Relaxed point defects in AlSc2Cu3O6 (P63/mcm)

Each is one defect in a periodic cell, named by the atoms that it adds and removes. Nearby atoms may have rearranged, and its site needn't be the most stable one. Unless it was free, the lattice is the bulk crystal's, which may come from another functional.

One O vacancy (Al8Cu24O47Sc16, charge +2), loosely relaxed in r2SCAN:
95
Lattice="10.7296 0 0 5.3648 9.2921 0 0 0 11.3132" pbc="T T T"
Sc 10.73 3.077 0.043
Al 8.065 4.608 0.009
Al 2.707 4.68 0.007
Sc 5.375 6.21 0.042
Sc 10.767 6.157 0.047
Sc 13.363 7.734 0.035
Al 10.698 9.283 0.012
Sc 5.393 3.126 0.084
O 6.963 0.004 1.008
O 4.451 1.419 0.98
O 9.902 1.36 0.972
O 1.913 3.185 0.966
O 7.242 3.215 1.018
O 9.706 4.615 1.012
O 4.337 4.677 1.021
O 7.274 6.094 0.967
O 12.599 6.056 1.022
O 9.841 7.846 0.97
O 15.281 7.922 0.983
Cu 4.343 1.379 2.815
Cu 9.951 1.376 2.807
Cu 1.922 3.196 2.802
Cu 7.243 3.223 2.85
Cu 9.706 4.655 2.848
Cu 7.236 6.044 2.809
Cu 9.887 7.821 2.807
Cu 4.553 7.882 2.822
Cu 12.365 9.275 2.837
Cu 4.356 4.689 2.853
Cu 12.579 6.082 2.855
Cu 1.735 0.792 2.974
O 4.509 1.405 4.647
O 9.925 1.416 4.641
O 1.867 3.203 4.643
O 7.207 6.044 4.644
O 9.919 7.846 4.64
O 7.232 3.206 4.67
O 9.698 4.633 4.672
O 4.328 4.653 4.672
O 12.583 6.052 4.674
O 4.567 7.846 4.653
O 7.013 9.286 4.669
O 12.372 9.288 4.657
Sc 5.364 3.085 5.626
Sc 8.042 7.728 5.594
Sc 13.419 7.731 5.633
Al 10.73 9.275 5.649
Sc 2.682 1.531 5.74
Sc 8.047 1.536 5.668
Sc 10.731 3.091 5.664
Al 2.684 4.64 5.661
Al 8.044 4.635 5.661
Sc 5.37 6.184 5.705
Sc 10.728 6.186 5.685
Al 5.376 9.276 5.657
O 3.512 3.221 6.644
O 8.855 6.068 6.635
O 9.089 9.253 6.646
O 14.457 9.278 6.623
O 6.172 1.417 6.65
O 11.536 1.42 6.692
O 8.873 3.207 6.663
O 6.402 4.619 6.67
O 11.774 4.626 6.668
O 14.226 6.07 6.67
O 6.204 7.86 6.681
O 11.563 7.86 6.659
Cu 14.35 9.279 8.434
Cu 0.852 1.363 8.53
Cu 6.168 1.447 8.491
Cu 8.876 3.181 8.495
Cu 3.563 3.27 8.459
Cu 6.387 4.614 8.507
Cu 11.766 4.633 8.504
Cu 8.896 6.041 8.452
Cu 14.231 6.106 8.504
Cu 11.567 7.841 8.496
Cu 6.259 7.919 8.522
Cu 9.04 9.244 8.467
O 6.132 1.442 10.341
O 8.887 3.183 10.335
O 3.577 3.309 10.289
O 11.786 4.611 10.346
O 8.932 5.983 10.283
O 14.249 6.108 10.345
O 11.523 7.847 10.34
O 9.052 9.278 10.307
O 14.322 9.28 10.261
O 0.85 1.321 10.41
O 6.411 4.655 10.351
O 6.225 7.963 10.408
Sc 2.775 1.674 11.074
Sc 8.137 7.602 11.112
Al 15.88 9.282 11.157
Sc 7.99 1.548 11.301

One O vacancy (Al8Cu24O47Sc16, charge +1, atomic moments summing to 0.6 μB), relaxed in r2SCAN:
95
Lattice="10.7296 0 0 5.3648 9.2921 0 0 0 11.3132" pbc="T T T"
Al 5.356 0.004 0.001
Sc 5.382 3.124 0.015
Sc 10.728 3.094 0.031
Al 8.052 4.639 0.008
Al 13.419 4.664 0.012
Sc 5.365 6.21 0.035
Sc 10.752 6.178 0.015
Sc 13.374 7.739 0.004
O 6.995 0.007 0.989
O 4.546 1.441 0.99
O 9.892 1.39 0.97
O 1.869 3.224 0.998
O 7.228 3.23 0.999
O 9.696 4.639 1.005
O 4.332 4.664 1.008
O 7.239 6.079 1.002
O 12.593 6.072 1.004
O 9.907 7.859 0.991
O 15.267 7.917 0.975
Cu 1.826 0.213 2.729
Cu 4.364 1.374 2.822
Cu 10.012 1.389 2.808
Cu 1.884 3.049 2.831
Cu 7.225 3.239 2.833
Cu 9.697 4.648 2.843
Cu 4.35 4.665 2.844
Cu 7.222 6.102 2.839
Cu 12.583 6.082 2.837
Cu 4.611 7.895 2.814
Cu 9.819 7.884 2.825
Cu 12.366 9.276 2.819
O 1.656 0.002 4.647
O 9.933 1.419 4.644
O 4.574 7.852 4.649
O 12.368 9.284 4.644
O 4.519 1.408 4.658
O 1.863 3.191 4.666
O 7.226 3.219 4.658
O 4.327 4.647 4.671
O 9.692 4.636 4.671
O 12.583 6.05 4.661
O 7.214 6.064 4.67
O 9.901 7.858 4.659
Sc 8.05 1.54 5.633
Sc 5.362 3.085 5.639
Sc 8.038 7.746 5.635
Sc 13.418 7.732 5.618
Al 5.383 9.284 5.648
Sc 2.676 1.527 5.691
Sc 10.733 3.088 5.668
Al 2.682 4.634 5.66
Al 8.045 4.638 5.665
Sc 5.366 6.188 5.698
Sc 10.727 6.186 5.671
Al 10.726 9.282 5.657
O 6.189 1.417 6.636
O 11.564 7.861 6.642
O 14.449 9.281 6.614
O 11.544 1.417 6.687
O 3.512 3.217 6.657
O 8.867 3.203 6.654
O 6.401 4.627 6.663
O 11.769 4.634 6.661
O 8.865 6.067 6.653
O 14.225 6.073 6.659
O 6.194 7.866 6.685
O 9.088 9.272 6.673
Cu 14.375 9.288 8.433
Cu 0.874 1.378 8.529
Cu 6.189 1.442 8.47
Cu 3.518 3.216 8.485
Cu 8.872 3.201 8.487
Cu 6.391 4.64 8.496
Cu 11.765 4.636 8.495
Cu 8.871 6.091 8.479
Cu 14.23 6.09 8.492
Cu 6.264 7.926 8.53
Cu 11.562 7.851 8.475
Cu 9.025 9.274 8.507
O 8.995 0.003 10.264
O 6.161 1.438 10.312
O 3.517 3.24 10.324
O 8.878 3.22 10.325
O 11.774 4.628 10.332
O 6.405 4.677 10.333
O 3.517 6.086 10.331
O 8.883 6.066 10.319
O 11.53 7.864 10.315
O 3.68 0.003 10.353
O 0.856 1.351 10.404
O 6.226 7.957 10.41
Al 10.56 0.009 11.198
Sc 2.732 1.618 11.284
Sc 8.007 1.565 11.307
Sc 8.102 7.68 11.277

One Cu vacancy (Al8Cu23O48Sc16, charge -1), loosely relaxed in r2SCAN:
95
Lattice="10.7296 0 0 5.3648 9.2921 0 0 0 11.3132" pbc="T T T"
Al 0.038 -0.001 0.025
Sc 10.734 3.097 0.004
Sc 5.369 6.193 0.002
Sc 13.422 7.743 0
Sc 2.659 1.512 0.071
Sc 8.023 7.78 0.072
O 1.658 0 0.957
O 7.019 0 0.99
O 4.564 1.424 0.999
O 9.905 1.43 0.999
O 7.221 3.217 0.988
O 12.585 3.236 1.001
O 4.326 4.639 0.992
O 9.691 4.652 0.992
O 7.22 6.054 1.001
O 12.586 6.072 0.988
O 4.54 7.858 0.999
O 9.928 7.866 1
Cu 7.045 0.001 2.827
Cu 4.64 1.468 2.827
Cu 9.84 1.454 2.827
Cu 7.208 3.19 2.826
Cu 12.564 3.294 2.828
Cu 4.351 4.646 2.827
Cu 9.712 4.646 2.827
Cu 7.193 5.995 2.828
Cu 12.578 6.097 2.826
Cu 10.004 7.824 2.828
Cu 15.206 7.831 2.827
O 1.656 -0.001 4.694
O 4.562 1.424 4.654
O 9.904 1.43 4.656
O 7.22 3.216 4.665
O 12.584 3.234 4.656
O 4.325 4.638 4.662
O 9.689 4.651 4.662
O 7.218 6.055 4.656
O 12.584 6.071 4.664
O 4.539 7.858 4.656
O 9.927 7.864 4.656
O 12.382 9.29 4.665
Sc 2.657 1.505 5.583
Sc 8.021 7.785 5.584
Al 5.402 9.29 5.629
Al 5.365 -0.001 5.659
Sc 8.056 1.547 5.656
Sc 5.35 3.088 5.672
Sc 10.731 3.097 5.652
Al 2.68 4.638 5.659
Al 8.044 4.651 5.659
Sc 5.365 6.193 5.653
Sc 10.715 6.2 5.673
Sc 13.422 7.741 5.653
O 3.493 3.21 6.649
O 8.856 6.079 6.648
O 9.094 9.291 6.647
O 14.466 9.29 6.645
O 6.196 1.419 6.653
O 11.539 1.45 6.657
O 8.868 3.226 6.651
O 6.398 4.639 6.652
O 11.763 4.649 6.652
O 3.502 6.063 6.651
O 6.174 7.839 6.658
O 11.561 7.871 6.653
Cu 6.199 1.433 8.483
Cu 11.543 1.479 8.484
Cu 3.5 3.197 8.483
Cu 8.881 3.213 8.484
Cu 6.382 4.648 8.483
Cu 11.746 4.643 8.484
Cu 3.515 6.078 8.484
Cu 8.866 6.094 8.483
Cu 6.179 7.811 8.485
Cu 11.565 7.857 8.483
Cu 9.083 9.291 8.485
Cu 14.458 9.29 8.483
O 3.728 0 10.325
O 6.197 1.42 10.313
O 11.541 1.451 10.311
O 3.494 3.213 10.318
O 8.87 3.228 10.318
O 6.399 4.64 10.314
O 11.763 4.651 10.316
O 3.504 6.065 10.317
O 8.859 6.079 10.317
O 6.176 7.842 10.312
O 11.562 7.872 10.313
O 14.467 9.291 10.321
Al 5.367 -0.001 11.309
Sc 8.058 1.547 11.311
Sc 5.351 3.089 11.295
Al 2.681 4.638 11.308
Al 8.045 4.653 11.308
Sc 10.716 6.203 11.293

One Sc vacancy (Al8Cu24O48Sc15, charge -3), loosely relaxed in r2SCAN:
95
Lattice="10.7296 0 0 5.3648 9.2921 0 0 0 11.3132" pbc="T T T"
Al 10.732 0.012 -0.001
Sc 2.51 1.651 0.002
Al 8.062 4.636 -0.001
Al 13.399 4.635 -0.001
Sc 8.083 7.762 -0.001
Sc 13.38 7.761 0
O 7.016 0.026 0.988
O 4.519 1.411 0.988
O 7.196 3.227 1.021
O 4.371 4.654 0.987
O 7.199 6.097 0.989
O 12.615 6.089 1.021
O 4.533 7.826 0.991
O 9.932 7.848 0.988
O 7.022 9.26 1.021
O 9.87 1.25 1.056
O 2.028 3.272 1.058
O 9.566 4.763 1.056
Cu 7.033 0.009 2.811
Cu 4.522 1.438 2.811
Cu 9.891 1.37 2.836
Cu 1.918 3.231 2.838
Cu 7.204 3.211 2.837
Cu 4.349 4.64 2.814
Cu 9.658 4.687 2.836
Cu 7.221 6.089 2.816
Cu 12.596 6.094 2.838
Cu 9.909 7.841 2.811
Cu 15.258 7.853 2.817
Cu 7.029 9.276 2.837
O 7.009 -0.001 4.661
O 4.544 1.423 4.661
O 9.91 1.425 4.672
O 7.221 3.22 4.674
O 12.589 3.222 4.674
O 4.327 4.648 4.66
O 9.693 4.642 4.673
O 7.224 6.068 4.661
O 12.593 6.074 4.675
O 4.546 7.867 4.664
O 9.909 7.867 4.661
O 7.013 9.287 4.673
Al 0.001 0.002 5.655
Sc 8.055 1.548 5.654
Sc 2.678 1.552 5.655
Sc 5.363 3.099 5.655
Sc 10.731 3.096 5.656
Al 2.683 4.643 5.655
Al 8.05 4.645 5.655
Sc 5.365 6.193 5.655
Sc 10.728 6.188 5.656
Sc 8.049 7.741 5.656
Sc 13.414 7.744 5.657
Al 10.73 9.29 5.655
O 3.721 0 6.649
O 0.822 1.424 6.639
O 6.188 1.423 6.648
O 3.51 3.22 6.639
O 8.871 3.221 6.637
O 6.404 4.647 6.648
O 11.769 4.645 6.638
O 3.506 6.068 6.648
O 8.867 6.073 6.639
O 6.186 7.867 6.647
O 14.45 9.288 6.639
O 11.552 7.867 6.651
Cu 3.699 0.01 8.499
Cu 0.842 1.372 8.476
Cu 6.211 1.435 8.497
Cu 3.528 3.212 8.475
Cu 8.815 3.229 8.474
Cu 6.384 4.639 8.494
Cu 11.807 4.687 8.475
Cu 8.865 6.093 8.475
Cu 14.241 6.088 8.494
Cu 11.554 7.841 8.5
Cu 6.203 7.852 8.493
Cu 14.43 9.278 8.475
O 3.717 0.026 10.322
O 0.864 1.251 10.256
O 6.216 1.411 10.32
O 3.537 3.229 10.291
O 8.702 3.273 10.254
O 6.363 4.655 10.32
O 11.896 4.761 10.255
O 3.535 6.098 10.321
O 8.849 6.092 10.291
O 6.201 7.829 10.319
O 11.532 7.849 10.323
O 14.442 9.261 10.291
Sc 8.225 1.65 11.311
Sc 5.367 3.053 11.31
Sc 10.733 5.989 11.311
Sc 5.367 6.196 11.312
Al 10.732 9.29 11.312

One Sc vacancy (Al8Cu24O48Sc15, charge -2, atomic moments summing to 1.1 μB), relaxed in r2SCAN:
95
Lattice="10.7296 0 0 5.3648 9.2921 0 0 0 11.3132" pbc="T T T"
Sc 2.51 1.648 0
Al 8.056 4.641 -0.001
Al 13.405 4.639 -0.001
O 7.016 0.029 0.989
O 4.518 1.412 0.987
O 7.198 3.226 1.02
O 4.369 4.654 0.994
O 7.198 6.098 0.992
O 12.613 6.088 1.02
O 4.532 7.825 0.993
O 9.932 7.847 0.99
O 7.02 9.262 1.021
O 9.873 1.248 1.058
O 2.028 3.275 1.058
O 9.563 4.763 1.057
Cu 7.033 0.01 2.81
Cu 9.894 1.345 2.835
Cu 4.522 1.437 2.808
Cu 1.936 3.241 2.835
Cu 7.2 3.214 2.834
Cu 4.347 4.636 2.816
Cu 9.639 4.702 2.833
Cu 7.221 6.088 2.816
Cu 12.601 6.094 2.834
Cu 9.911 7.84 2.811
Cu 15.255 7.854 2.816
Cu 7.03 9.271 2.834
O 4.545 1.422 4.656
O 9.911 1.426 4.671
O 1.861 3.223 4.67
O 7.224 3.222 4.668
O 4.329 4.646 4.66
O 9.693 4.643 4.669
O 7.225 6.068 4.66
O 12.594 6.071 4.669
O 4.544 7.868 4.66
O 9.91 7.867 4.659
O 7.011 9.289 4.668
O 12.374 9.29 4.657
Al 5.365 -0.001 5.656
Sc 2.684 1.547 5.654
Sc 8.047 1.548 5.655
Sc 5.366 3.092 5.655
Sc 10.733 3.099 5.657
Al 2.684 4.645 5.656
Al 8.049 4.645 5.655
Sc 5.366 6.197 5.655
Sc 10.732 6.192 5.656
Sc 8.048 7.745 5.656
Sc 13.413 7.742 5.657
Al 5.367 9.291 5.656
O 0.822 1.425 6.642
O 3.509 3.221 6.641
O 8.873 3.222 6.642
O 6.404 4.646 6.649
O 11.771 4.643 6.644
O 8.869 6.071 6.641
O 14.45 9.291 6.64
O 3.723 0 6.654
O 6.188 1.421 6.655
O 3.508 6.067 6.652
O 6.187 7.867 6.653
O 11.553 7.868 6.654
Cu 3.7 0.014 8.501
Cu 0.846 1.348 8.477
Cu 6.209 1.437 8.502
Cu 3.531 3.215 8.476
Cu 8.795 3.247 8.477
Cu 6.383 4.635 8.493
Cu 11.823 4.698 8.479
Cu 8.863 6.097 8.475
Cu 14.237 6.089 8.496
Cu 11.553 7.841 8.501
Cu 6.204 7.853 8.496
Cu 14.431 9.272 8.474
O 3.717 0.028 10.321
O 0.86 1.25 10.254
O 6.216 1.413 10.322
O 3.534 3.228 10.289
O 8.701 3.277 10.254
O 6.363 4.654 10.317
O 11.899 4.76 10.255
O 3.534 6.098 10.318
O 8.85 6.091 10.288
O 6.2 7.827 10.319
O 11.531 7.848 10.322
O 14.443 9.262 10.288
Al 10.731 0.007 11.312
Sc 8.226 1.647 11.311
Sc 5.366 3.056 11.312
Sc 10.731 5.994 11.31
Sc 5.366 6.193 11.312
Sc 8.084 7.762 11.312
Sc 13.379 7.762 11.312
Al 10.731 9.289 11.312

One interstitial O atom (Al8Cu24O49Sc16, charge -2), loosely relaxed in r2SCAN:
97
Lattice="10.7296 0 0 5.3648 9.2921 0 0 0 11.3132" pbc="T T T"
Al 8.048 4.647 0.004
Sc 8.057 1.559 0.142
Sc 5.373 6.183 0.143
Sc 10.712 6.197 0.144
Sc 2.681 1.547 0.686
O 9.967 1.447 0.981
O 4.729 1.461 0.961
O 7.175 3.25 0.972
O 12.463 3.366 0.96
O 4.321 4.583 0.979
O 9.693 4.585 0.971
O 7.276 6.1 0.973
O 12.629 6.118 0.97
O 9.857 7.909 0.981
O 15.213 7.876 0.975
O 6.948 9.11 0.961
O 12.396 9.236 0.975
Cu 4.852 1.532 2.819
Cu 9.963 1.474 2.818
O 2.681 1.552 2.821
Cu 7.092 3.198 2.814
Cu 12.339 3.436 2.819
Cu 9.778 4.533 2.815
Cu 4.347 4.57 2.817
Cu 12.613 6.078 2.815
Cu 7.27 6.197 2.815
Cu 9.835 7.893 2.818
Cu 15.258 7.876 2.818
Cu 6.949 8.969 2.819
Cu 12.376 9.279 2.817
O 9.967 1.448 4.658
O 4.73 1.462 4.678
O 7.175 3.251 4.659
O 12.463 3.366 4.677
O 4.32 4.582 4.657
O 9.691 4.586 4.66
O 7.275 6.097 4.659
O 12.629 6.118 4.661
O 9.858 7.905 4.658
O 15.212 7.876 4.662
O 6.951 9.112 4.678
O 12.399 9.234 4.663
Sc 2.684 1.552 4.988
Sc 8.055 1.563 5.494
Sc 5.373 6.181 5.496
Sc 10.718 6.191 5.496
Al 8.048 4.645 5.632
Al 5.373 0.009 5.674
Al 13.401 4.648 5.674
Al 5.37 9.279 5.674
Sc 5.331 3.077 5.841
Sc 10.767 3.079 5.841
Sc 13.413 7.739 5.765
Sc 8.047 7.781 5.84
O 3.717 0.093 6.611
O 9.088 0.052 6.643
O 0.907 1.379 6.611
O 3.426 3.173 6.613
O 8.827 3.199 6.646
O 6.406 4.694 6.646
O 3.55 6.039 6.648
O 8.911 6.042 6.644
O 11.505 7.844 6.646
O 6.284 1.392 6.665
O 11.748 4.744 6.67
O 6.114 7.799 6.666
Cu 9.065 0.076 8.474
Cu 3.657 0.193 8.47
Cu 1.023 1.381 8.47
Cu 6.33 1.394 8.476
Cu 3.368 3.071 8.472
Cu 8.793 3.174 8.474
Cu 6.401 4.734 8.474
Cu 11.723 4.786 8.48
Cu 3.581 6.05 8.477
Cu 8.947 6.028 8.473
Cu 6.093 7.76 8.477
Cu 11.498 7.81 8.475
O 3.724 0.088 10.328
O 9.086 0.05 10.304
O 0.897 1.376 10.328
O 6.285 1.395 10.286
O 3.428 3.181 10.329
O 8.825 3.199 10.305
O 6.404 4.694 10.305
O 11.743 4.746 10.29
O 3.547 6.045 10.308
O 8.91 6.044 10.303
O 6.114 7.8 10.287
O 11.508 7.845 10.306
Sc 5.325 3.075 11.108
Sc 10.767 3.07 11.107
Sc 8.05 7.787 11.108
Sc 13.414 7.746 11.194
Al 5.372 0.01 11.274
Al 13.402 4.646 11.273
Al 5.369 9.281 11.274

One interstitial O atom (Al8Cu24O49Sc16, charge -1, atomic moments summing to 1 μB), relaxed in r2SCAN:
97
Lattice="10.7296 0 0 5.3648 9.2921 0 0 0 11.3132" pbc="T T T"
Al 8.05 4.644 0.002
Sc 8.054 1.561 0.13
Sc 5.372 6.184 0.126
Sc 10.721 6.198 0.135
Sc 2.679 1.538 0.506
O 9.965 1.449 0.981
O 4.699 1.469 0.961
O 7.18 3.25 0.979
O 12.493 3.344 0.96
O 4.328 4.591 0.979
O 9.697 4.589 0.98
O 7.276 6.101 0.981
O 12.631 6.115 0.978
O 9.854 7.906 0.98
O 15.217 7.881 0.986
O 6.953 9.114 0.966
O 12.389 9.242 0.98
O 2.607 1.457 2.82
Cu 4.751 1.536 2.817
Cu 9.936 1.479 2.817
Cu 7.105 3.205 2.817
Cu 12.47 3.377 2.816
Cu 4.352 4.573 2.816
Cu 9.754 4.551 2.817
Cu 12.624 6.073 2.817
Cu 7.272 6.153 2.817
Cu 9.853 7.884 2.817
Cu 15.23 7.896 2.818
Cu 6.947 9.064 2.82
Cu 12.366 9.275 2.817
O 9.965 1.449 4.655
O 4.699 1.468 4.674
O 7.18 3.25 4.658
O 12.494 3.344 4.675
O 4.327 4.591 4.656
O 9.697 4.588 4.655
O 7.275 6.1 4.654
O 12.631 6.114 4.658
O 9.855 7.905 4.656
O 15.219 7.882 4.651
O 6.954 9.116 4.675
O 12.39 9.241 4.655
Sc 2.68 1.54 5.139
Sc 8.054 1.56 5.508
Sc 5.372 6.183 5.513
Sc 10.721 6.195 5.505
Al 8.05 4.644 5.635
Al 5.37 0.012 5.668
Al 13.407 4.648 5.673
Al 5.366 9.281 5.675
Sc 5.341 3.083 5.83
Sc 10.76 3.086 5.826
Sc 13.41 7.745 5.762
Sc 8.05 7.764 5.843
O 9.09 0.049 6.644
O 3.705 0.097 6.614
O 0.915 1.384 6.612
O 3.433 3.167 6.619
O 8.831 3.197 6.643
O 6.409 4.698 6.644
O 3.548 6.045 6.644
O 8.915 6.039 6.644
O 11.506 7.849 6.642
O 6.273 1.394 6.661
O 11.753 4.736 6.661
O 6.118 7.808 6.664
Cu 9.066 0.075 8.475
Cu 3.652 0.191 8.473
Cu 1.021 1.385 8.473
Cu 6.313 1.393 8.476
Cu 3.38 3.075 8.474
Cu 8.801 3.176 8.474
Cu 6.405 4.737 8.474
Cu 11.731 4.772 8.476
Cu 8.952 6.021 8.474
Cu 3.579 6.055 8.474
Cu 6.097 7.773 8.477
Cu 11.498 7.819 8.474
O 9.09 0.05 10.307
O 3.705 0.099 10.334
O 0.916 1.385 10.336
O 6.273 1.396 10.29
O 3.431 3.167 10.331
O 8.83 3.199 10.306
O 6.409 4.699 10.306
O 11.751 4.737 10.292
O 3.548 6.047 10.306
O 8.915 6.04 10.306
O 6.118 7.809 10.29
O 11.504 7.85 10.307
Sc 5.341 3.083 11.121
Sc 10.759 3.085 11.123
Sc 8.05 7.766 11.108
Sc 13.409 7.746 11.188
Al 5.369 0.013 11.283
Al 13.407 4.648 11.277
Al 5.367 9.283 11.278

One interstitial Sc atom (Al8Cu24O48Sc17, charge +3), loosely relaxed in r2SCAN:
97
Lattice="10.7296 0 0 5.3648 9.2921 0 0 0 11.3132" pbc="T T T"
Sc 10.762 3.089 0.027
Sc 5.396 6.202 0.026
O 7.034 0 0.973
O 9.93 1.391 1.001
O 1.907 3.201 0.994
O 7.257 3.229 0.99
O 4.368 4.648 1.006
O 9.732 4.645 1.005
O 7.272 6.09 0.994
O 12.624 6.062 0.99
O 4.566 7.899 1
O 4.566 1.379 1.13
O 9.93 7.913 1.132
O 2.105 0 1.243
Sc 9.219 9.29 2.624
Cu 7.062 0.004 2.799
Cu 9.842 1.424 2.833
Cu 5.024 2.292 2.837
Cu 12.563 3.207 2.827
Cu 7.251 3.255 2.815
Cu 9.721 4.621 2.83
Cu 4.361 4.678 2.831
Cu 12.622 6.032 2.816
Cu 7.193 6.083 2.827
Cu 10.407 7.003 2.839
Cu 15.211 7.865 2.832
Cu 1.271 0.004 2.896
O 4.409 1.363 4.441
O 9.776 7.936 4.438
O 6.952 0.001 4.618
O 7.176 3.228 4.635
O 12.542 6.066 4.635
O 1.561 0.001 4.703
O 9.847 1.429 4.662
O 12.529 3.214 4.657
O 9.642 4.636 4.651
O 4.277 4.659 4.651
O 7.164 6.081 4.657
O 15.213 7.865 4.661
Al 5.307 0.002 5.58
Al 13.356 4.642 5.648
Al 7.99 4.652 5.648
Al 10.656 0.001 5.69
Sc 2.603 1.558 5.694
Sc 7.987 1.556 5.661
Sc 5.318 3.118 5.661
Sc 10.67 3.093 5.683
Sc 5.305 6.202 5.683
Sc 10.683 6.174 5.662
Sc 7.968 7.737 5.693
Sc 13.353 7.738 5.66
O 3.693 0.001 6.59
O 9.006 0.001 6.635
O 6.084 1.425 6.589
O 3.464 3.215 6.632
O 8.802 3.228 6.649
O 6.344 4.634 6.644
O 11.71 4.661 6.645
O 8.828 6.081 6.631
O 14.167 6.066 6.649
O 11.45 7.869 6.588
O 11.489 1.428 6.687
O 6.126 7.866 6.687
Cu 6.126 1.445 8.446
Cu 11.491 7.846 8.445
Cu 3.752 0 8.45
Cu 0.822 1.396 8.524
Cu 3.527 3.203 8.466
Cu 8.858 3.224 8.484
Cu 6.37 4.639 8.481
Cu 11.733 4.659 8.482
Cu 8.893 6.09 8.466
Cu 14.224 6.072 8.484
Cu 6.188 7.896 8.524
Cu 14.369 9.291 8.454
O 3.79 0 10.316
O 9.048 -0.001 10.28
O 6.189 1.44 10.305
O 3.552 3.223 10.309
O 8.908 3.229 10.322
O 11.796 4.627 10.321
O 6.432 4.667 10.32
O 3.544 6.065 10.322
O 8.918 6.072 10.309
O 11.553 7.853 10.305
O 0.856 1.361 10.383
O 6.223 7.932 10.383
Al 10.625 0 11.239
Sc 2.724 1.565 11.237
Sc 8.089 7.727 11.239
Al 5.435 0 11.262
Sc 8.063 1.564 11.281
Sc 5.408 3.13 11.264
Al 2.72 4.637 11.311
Al 8.084 4.655 11.311
Sc 10.774 6.163 11.264
Sc 13.427 7.727 11.281

One interstitial Sc atom (Al8Cu24O48Sc17, charge +2, atomic moments summing to 0.6 μB), loosely relaxed in r2SCAN:
97
Lattice="10.7296 0 0 5.3648 9.2921 0 0 0 11.3132" pbc="T T T"
Sc 10.764 3.093 0.008
Sc 5.4 6.199 0.016
Sc 5.405 3.126 0.056
Sc 10.77 6.167 0.073
O 9.928 1.392 0.995
O 1.907 3.205 0.989
O 7.294 3.227 0.981
O 9.711 4.598 0.994
O 4.351 4.685 0.997
O 7.275 6.088 0.991
O 12.666 6.065 0.978
O 4.562 7.9 0.994
O 12.396 9.291 0.965
O 4.546 1.36 1.13
O 9.907 7.94 1.131
O 2.091 0.001 1.246
Sc 9.193 9.291 2.63
Cu 7.056 0.003 2.797
Cu 9.832 1.443 2.833
Cu 5.036 2.311 2.837
Cu 12.573 3.208 2.827
Cu 7.269 3.251 2.815
Cu 9.697 4.612 2.829
Cu 4.339 4.676 2.831
Cu 12.623 6.038 2.813
Cu 7.212 6.088 2.829
Cu 10.39 6.972 2.838
Cu 15.198 7.852 2.832
Cu 1.237 0.002 2.896
O 4.386 1.342 4.436
O 9.748 7.964 4.433
O 6.95 0.002 4.621
O 7.219 3.228 4.645
O 12.591 6.068 4.646
O 1.563 0.002 4.705
O 9.85 1.429 4.668
O 12.535 3.217 4.662
O 9.627 4.597 4.659
O 4.268 4.69 4.66
O 7.171 6.079 4.663
O 15.214 7.866 4.667
Sc 10.684 6.18 5.545
Al 5.298 0.002 5.586
Sc 5.32 3.114 5.56
Al 10.658 0.001 5.686
Sc 2.607 1.561 5.699
Sc 7.985 1.556 5.667
Sc 10.676 3.099 5.693
Al 7.998 4.645 5.666
Al 13.363 4.65 5.665
Sc 5.31 6.198 5.691
Sc 7.973 7.735 5.699
Sc 13.349 7.737 5.669
O 3.686 0.004 6.6
O 9.013 0.001 6.638
O 6.072 1.436 6.581
O 3.483 3.218 6.627
O 6.343 4.619 6.638
O 11.706 4.68 6.636
O 8.85 6.079 6.625
O 11.434 7.858 6.578
O 11.493 1.427 6.69
O 8.809 3.217 6.663
O 14.178 6.078 6.663
O 6.129 7.869 6.69
Cu 6.107 1.462 8.446
Cu 11.467 7.827 8.445
Cu 3.745 0.002 8.451
Cu 9.012 0.002 8.454
Cu 0.83 1.395 8.525
Cu 3.557 3.202 8.467
Cu 8.87 3.205 8.483
Cu 6.357 4.609 8.481
Cu 11.717 4.692 8.48
Cu 8.929 6.091 8.467
Cu 14.239 6.085 8.483
Cu 6.196 7.898 8.525
O 3.777 0.001 10.308
O 9.052 0 10.278
O 6.173 1.45 10.314
O 3.567 3.222 10.316
O 8.913 3.216 10.306
O 6.427 4.649 10.326
O 11.79 4.648 10.326
O 3.555 6.073 10.306
O 8.936 6.071 10.316
O 11.535 7.84 10.314
O 0.858 1.358 10.381
O 6.224 7.935 10.383
Al 10.625 0 11.242
Sc 2.726 1.565 11.239
Sc 8.093 7.726 11.239
Al 5.421 -0.001 11.261
Sc 8.058 1.564 11.272
Al 2.724 4.644 11.292
Al 8.088 4.648 11.292
Sc 13.42 7.725 11.266
